Relaxed crystal structures

EuCu (Pnma), relaxed in r2SCAN:
{"group": "Pnma", "cell": {"a": 7.84, "b": 4.309, "c": 5.873}, "sites": [["Eu", "4c", 0.1784, 0.25, 0.1224], ["Cu", "4c", 0.0293, 0.25, 0.5994]]}

EuCu2 (Imma), relaxed in r2SCAN:
{"group": "Imma", "cell": {"a": 4.38, "b": 7.111, "c": 7.352}, "sites": [["Eu", "4e", 0, 0.25, 0.5484], ["Cu", "8h", 0, 0.0633, 0.1634]]}

EuNiCu (Imma), relaxed in r2SCAN:
{"group": "Imma", "cell": {"a": 5.273, "b": 5.114, "c": 7.341}, "sites": [["Eu", "4e", 0, 0.25, 0.6227], ["Cu", "4a", 0, 0, 0], ["Ni", "4c", 0.25, 0.25, 0.25]]}

EuIrCu (Imma), relaxed in PBE:
{"group": "Imma", "cell": {"a": 5.451, "b": 5.228, "c": 7.587}, "sites": [["Eu", "4e", 0, 0.25, 0.6213], ["Cu", "4a", 0, 0, 0], ["Ir", "4c", 0.25, 0.25, 0.25]]}

EuIrCu (Imma), relaxed in r2SCAN:
{"group": "Imma", "cell": {"a": 5.412, "b": 5.201, "c": 7.533}, "sites": [["Eu", "4e", 0, 0.25, 0.6212], ["Cu", "4a", 0, 0, 0], ["Ir", "4c", 0.25, 0.25, 0.25]]}

Eu3Cu2P3 (R-3m), relaxed in r2SCAN:
{"group": "R-3m", "cell": {"a": 4.083, "c": 34.826}, "sites": [["Eu", "3a", 0, 0, 0], ["Eu", "6c", 0, 0, 0.1188], ["Cu", "6c", 0, 0, 0.3925], ["P", "6c", 0, 0, 0.276], ["P", "3b", 0, 0, 0.5]]}

NaEu2Cu2P3 (R-3m), relaxed in PBE:
{"group": "R-3m", "cell": {"a": 4.019, "c": 35.293}, "sites": [["Na", "3a", 0, 0, 0], ["Eu", "6c", 0, 0, 0.1181], ["Cu", "6c", 0, 0, 0.3913], ["P", "6c", 0, 0, 0.2716], ["P", "3b", 0, 0, 0.5]]}

Eu3Cu2P2N (R-3m), relaxed in PBE:
{"group": "R-3m", "cell": {"a": 3.932, "c": 33.781}, "sites": [["Eu", "3a", 0, 0, 0], ["Eu", "6c", 0, 0, 0.1273], ["Cu", "6c", 0, 0, 0.3959], ["P", "6c", 0, 0, 0.2721], ["N", "3b", 0, 0, 0.5]]}

Eu3Cu2P2N (R-3m), relaxed in r2SCAN:
{"group": "R-3m", "cell": {"a": 3.915, "c": 33.905}, "sites": [["Eu", "3a", 0, 0, 0], ["Eu", "6c", 0, 0, 0.1274], ["Cu", "6c", 0, 0, 0.3959], ["P", "6c", 0, 0, 0.272], ["N", "3b", 0, 0, 0.5]]}

Eu3Cu2P2N (I4/mmm), relaxed in r2SCAN:
{"group": "I4/mmm", "cell": {"a": 3.93, "c": 19.064}, "sites": [["Eu", "2b", 0, 0, 0.5], ["Eu", "4e", 0, 0, 0.1252], ["Cu", "4d", 0, 0.5, 0.25], ["P", "4e", 0, 0, 0.325], ["N", "2a", 0, 0, 0]]}

Eu3Cu2P2N (R-3m), relaxed in r2SCAN:
{"group": "R-3m", "cell": {"a": 3.875, "c": 34.708}, "sites": [["Eu", "3a", 0, 0, 0], ["Eu", "6c", 0, 0, 0.1275], ["Cu", "6c", 0, 0, 0.2709], ["P", "6c", 0, 0, 0.3935], ["N", "3b", 0, 0, 0.5]]}
